Relaxed surfaces of ZnGa2SiAs4 (I-42m)

Miller indices refer to the conventional cell with roughly a = 5.7 Å, c = 11.2 Å. A slab's termination, or an adsorbate's site, needn't be the most stable one. Unless it was free, the lattice is the bulk crystal's, which may come from another functional.

A (102) slab with O added as an adsorbate (16 As, 8 Ga, 1 O, 4 Si and 4 Zn atoms), relaxed in r2SCAN with the first 16 atoms held:
33
Lattice="5.6368 0 0 0 15.8404 0 0 0 19.9806" pbc="T T F"
As 4.313 7.923 5.453
As 4.166 11.93 5.489
As 4.353 3.891 5.595
As 4.154 15.705 5.566
Zn 3.099 5.942 6.165
Ga 3.108 9.829 6.216
Ga 3.067 1.968 6.261
Si 3.09 13.768 6.29
Ga 5.398 7.837 7.642
Zn 5.501 11.802 7.633
Ga 5.563 15.804 7.616
Si 5.463 3.936 7.654
As 1.231 5.845 7.733
As 1.233 2.006 7.817
As 1.295 9.814 7.837
As 1.327 13.792 7.786
As 4.114 3.919 9.636
As 4.053 15.812 9.634
As 4.07 7.862 9.729
As 4.08 11.714 9.697
Zn 2.625 1.977 9.839
Ga 2.586 5.892 9.83
Si 2.673 9.767 9.811
Ga 2.702 13.733 9.947
Ga 0.292 3.947 11.236
Ga 0.298 11.559 11.231
Si 5.611 0.24 11.301
Zn 0.288 7.71 11.286
As 1.601 9.679 11.88
As 1.348 1.88 12.006
As 1.529 5.788 12.038
As 1.486 13.484 12.113
O 0.074 14.704 12.117

A (102) slab with O added as an adsorbate (16 As, 8 Ga, 1 O, 4 Si and 4 Zn atoms), relaxed in r2SCAN with the first 16 atoms held:
33
Lattice="5.6368 0 0 0 15.8404 0 0 0 19.9806" pbc="T T F"
As 4.313 7.923 5.453
As 4.166 11.93 5.489
As 4.353 3.891 5.595
As 4.154 15.705 5.566
Zn 3.099 5.942 6.165
Ga 3.108 9.829 6.216
Ga 3.067 1.968 6.261
Si 3.09 13.768 6.29
Ga 5.398 7.837 7.642
Zn 5.501 11.802 7.633
Ga 5.563 15.804 7.616
Si 5.463 3.936 7.654
As 1.231 5.845 7.733
As 1.233 2.006 7.817
As 1.295 9.814 7.837
As 1.327 13.792 7.786
As 4.12 3.942 9.638
As 3.983 11.693 9.602
As 4.054 7.894 9.74
As 4.209 15.803 9.735
Zn 2.712 1.942 9.838
Ga 2.582 5.911 9.832
Si 2.615 9.775 9.798
Ga 2.751 13.804 9.928
Si 0.397 0.204 11.173
Ga 0.301 4.024 11.236
Zn 0.273 7.801 11.311
Ga 0.002 11.435 11.294
As 1.586 9.798 11.909
As 1.425 2.02 12.013
As 1.516 5.879 12.038
O 0.028 13.095 12.028
As 1.455 14.158 12.08

A (102) slab with O added as an adsorbate (16 As, 8 Ga, 1 O, 4 Si and 4 Zn atoms), relaxed in r2SCAN with the first 16 atoms held:
33
Lattice="5.6368 0 0 0 15.8404 0 0 0 19.9806" pbc="T T F"
As 4.313 7.923 5.453
As 4.166 11.93 5.489
As 4.353 3.891 5.595
As 4.154 15.705 5.566
Zn 3.099 5.942 6.165
Ga 3.108 9.829 6.216
Ga 3.067 1.968 6.261
Si 3.09 13.768 6.29
Ga 5.398 7.837 7.642
Zn 5.501 11.802 7.633
Ga 5.563 15.804 7.616
Si 5.463 3.936 7.654
As 1.231 5.845 7.733
As 1.233 2.006 7.817
As 1.295 9.814 7.837
As 1.327 13.792 7.786
As 4.159 3.897 9.684
As 4 7.895 9.703
As 4.056 11.709 9.654
As 4.158 15.741 9.688
Zn 2.724 1.905 9.826
Si 2.628 9.8 9.8
Ga 2.562 5.849 9.892
Ga 2.743 13.742 9.862
Ga 0.428 3.678 11.203
Ga 0.249 11.746 11.208
Si 0.294 15.702 11.167
Zn 0.009 8.146 11.435
As 1.59 9.887 11.9
As 1.341 13.795 11.924
As 1.435 1.619 11.987
As 1.606 5.539 12.204
O 0.191 6.558 12.382

A (102) slab with O added as an adsorbate (16 As, 8 Ga, 1 O, 4 Si and 4 Zn atoms, net moment 1.6 μB), relaxed in r2SCAN with the first 16 atoms held:
33
Lattice="5.6368 0 0 0 15.8404 0 0 0 19.9806" pbc="T T F"
As 4.313 7.923 5.453
As 4.166 11.93 5.489
As 4.353 3.891 5.595
As 4.154 15.705 5.566
Zn 3.099 5.942 6.165
Ga 3.108 9.829 6.216
Ga 3.067 1.968 6.261
Si 3.09 13.768 6.29
Ga 5.398 7.837 7.642
Zn 5.501 11.802 7.633
Ga 5.563 15.804 7.616
Si 5.463 3.936 7.654
As 1.231 5.845 7.733
As 1.233 2.006 7.817
As 1.295 9.814 7.837
As 1.327 13.792 7.786
As 4.111 3.913 9.635
As 4.048 7.895 9.737
As 4.046 11.783 9.68
As 4.209 15.754 9.653
Zn 2.744 1.856 9.821
Ga 2.578 5.891 9.834
Si 2.656 9.833 9.822
Ga 2.68 13.847 9.913
Ga 0.25 3.991 11.301
Zn 0.268 7.79 11.296
Ga 0.258 11.828 11.258
As 1.149 1.762 11.655
Si 5.337 15.619 11.756
As 1.513 9.839 11.859
As 1.526 5.85 12.044
As 1.349 13.874 11.958
O 4.243 15.595 12.849

A (102) slab (16 As, 8 Ga, 4 Si and 4 Zn atoms), relaxed in r2SCAN with the first 16 atoms held:
32
Lattice="5.6368 0 0 0 15.8404 0 0 0 19.9806" pbc="T T F"
As 4.313 7.923 5.453
As 4.166 11.93 5.489
As 4.353 3.891 5.595
As 4.154 15.705 5.566
Zn 3.099 5.942 6.165
Ga 3.108 9.829 6.216
Ga 3.067 1.968 6.261
Si 3.09 13.768 6.29
Ga 5.398 7.837 7.642
Zn 5.501 11.802 7.633
Ga 5.563 15.804 7.616
Si 5.463 3.936 7.654
As 1.231 5.845 7.733
As 1.233 2.006 7.817
As 1.295 9.814 7.837
As 1.327 13.792 7.786
As 4.108 3.909 9.642
As 4.048 7.883 9.749
As 4.05 11.725 9.664
As 4.146 15.77 9.692
Zn 2.682 1.914 9.848
Ga 2.578 5.89 9.839
Si 2.645 9.794 9.826
Ga 2.738 13.763 9.87
Ga 0.248 11.76 11.22
Si 0.269 15.799 11.192
Ga 0.286 3.895 11.259
Zn 0.279 7.788 11.315
As 1.534 9.837 11.886
As 1.334 13.865 11.921
As 1.348 1.796 11.992
As 1.487 5.802 12.028

A (102) slab with S added as an adsorbate (16 As, 8 Ga, 1 S, 4 Si and 4 Zn atoms), relaxed in r2SCAN with the first 16 atoms held:
33
Lattice="5.6368 0 0 0 15.8404 0 0 0 19.9806" pbc="T T F"
As 4.313 7.923 5.453
As 4.166 11.93 5.489
As 4.353 3.891 5.595
As 4.154 15.705 5.566
Zn 3.099 5.942 6.165
Ga 3.108 9.829 6.216
Ga 3.067 1.968 6.261
Si 3.09 13.768 6.29
Ga 5.398 7.837 7.642
Zn 5.501 11.802 7.633
Ga 5.563 15.804 7.616
Si 5.463 3.936 7.654
As 1.231 5.845 7.733
As 1.233 2.006 7.817
As 1.295 9.814 7.837
As 1.327 13.792 7.786
Zn 2.852 1.906 9.643
As 4.15 3.954 9.688
As 4.056 7.905 9.743
As 4.058 11.747 9.669
As 4.18 15.731 9.668
Ga 2.583 5.925 9.842
Si 2.651 9.818 9.824
Ga 2.704 13.762 9.898
Ga 0.248 11.777 11.243
Ga 0.386 3.947 11.264
Zn 0.284 7.832 11.307
Si 0.092 15.76 11.423
As 1.546 9.855 11.886
As 1.351 13.844 11.949
As 1.523 5.876 12.04
As 1.378 1.837 12.156
S 5.026 1.023 13.075

A (102) slab with S added as an adsorbate (16 As, 8 Ga, 1 S, 4 Si and 4 Zn atoms), relaxed in r2SCAN with the first 16 atoms held:
33
Lattice="5.6368 0 0 0 15.8404 0 0 0 19.9806" pbc="T T F"
As 4.313 7.923 5.453
As 4.166 11.93 5.489
As 4.353 3.891 5.595
As 4.154 15.705 5.566
Zn 3.099 5.942 6.165
Ga 3.108 9.829 6.216
Ga 3.067 1.968 6.261
Si 3.09 13.768 6.29
Ga 5.398 7.837 7.642
Zn 5.501 11.802 7.633
Ga 5.563 15.804 7.616
Si 5.463 3.936 7.654
As 1.231 5.845 7.733
As 1.233 2.006 7.817
As 1.295 9.814 7.837
As 1.327 13.792 7.786
As 4.17 3.916 9.662
As 4.034 7.897 9.686
As 4.041 11.685 9.681
As 4.135 15.748 9.701
Ga 2.604 5.896 9.792
Si 2.617 9.769 9.814
Zn 2.678 1.919 9.901
Ga 2.741 13.736 9.867
Ga 0.24 11.676 11.243
Si 0.239 15.706 11.223
Ga 0.335 3.842 11.316
Zn 5.615 7.89 11.517
As 1.531 9.736 11.906
As 1.332 13.771 11.915
As 1.3 1.688 12.048
As 2.065 5.349 12.108
S 5.538 5.945 12.722

A (102) slab with S added as an adsorbate (16 As, 8 Ga, 1 S, 4 Si and 4 Zn atoms), relaxed in r2SCAN with the first 16 atoms held:
33
Lattice="5.6368 0 0 0 15.8404 0 0 0 19.9806" pbc="T T F"
As 4.313 7.923 5.453
As 4.166 11.93 5.489
As 4.353 3.891 5.595
As 4.154 15.705 5.566
Zn 3.099 5.942 6.165
Ga 3.108 9.829 6.216
Ga 3.067 1.968 6.261
Si 3.09 13.768 6.29
Ga 5.398 7.837 7.642
Zn 5.501 11.802 7.633
Ga 5.563 15.804 7.616
Si 5.463 3.936 7.654
As 1.231 5.845 7.733
As 1.233 2.006 7.817
As 1.295 9.814 7.837
As 1.327 13.792 7.786
As 4.107 3.942 9.657
As 4.047 7.869 9.694
As 4.11 11.733 9.666
As 4.133 15.788 9.701
Ga 2.549 5.908 9.833
Si 2.698 9.797 9.766
Zn 2.686 1.942 9.851
Ga 2.72 13.763 9.925
Si 0.249 0.034 11.216
Ga 0.288 3.974 11.278
Ga 0.206 11.767 11.377
Zn 5.615 7.745 11.542
As 1.347 1.876 11.993
As 1.479 5.91 12.047
As 2.143 10.386 11.981
As 1.283 13.939 11.975
S 0.034 9.749 12.745

A (102) slab with S added as an adsorbate (16 As, 8 Ga, 1 S, 4 Si and 4 Zn atoms), relaxed in r2SCAN with the first 16 atoms held:
33
Lattice="5.6368 0 0 0 15.8404 0 0 0 19.9806" pbc="T T F"
As 4.313 7.923 5.453
As 4.166 11.93 5.489
As 4.353 3.891 5.595
As 4.154 15.705 5.566
Zn 3.099 5.942 6.165
Ga 3.108 9.829 6.216
Ga 3.067 1.968 6.261
Si 3.09 13.768 6.29
Ga 5.398 7.837 7.642
Zn 5.501 11.802 7.633
Ga 5.563 15.804 7.616
Si 5.463 3.936 7.654
As 1.231 5.845 7.733
As 1.233 2.006 7.817
As 1.295 9.814 7.837
As 1.327 13.792 7.786
As 4.134 3.909 9.634
As 4.059 7.865 9.728
As 4.035 11.754 9.722
As 4.14 15.803 9.654
Zn 2.658 1.966 9.846
Ga 2.592 5.876 9.829
Si 2.659 9.775 9.826
Ga 2.677 13.831 9.908
Ga 0.323 3.879 11.232
Ga 0.285 11.567 11.223
Zn 0.275 7.67 11.285
Si 5.623 0.146 11.42
As 1.559 9.662 11.88
As 1.412 1.821 11.996
As 1.533 5.753 12.033
As 1.503 13.488 12.135
S 5.225 14.572 12.897
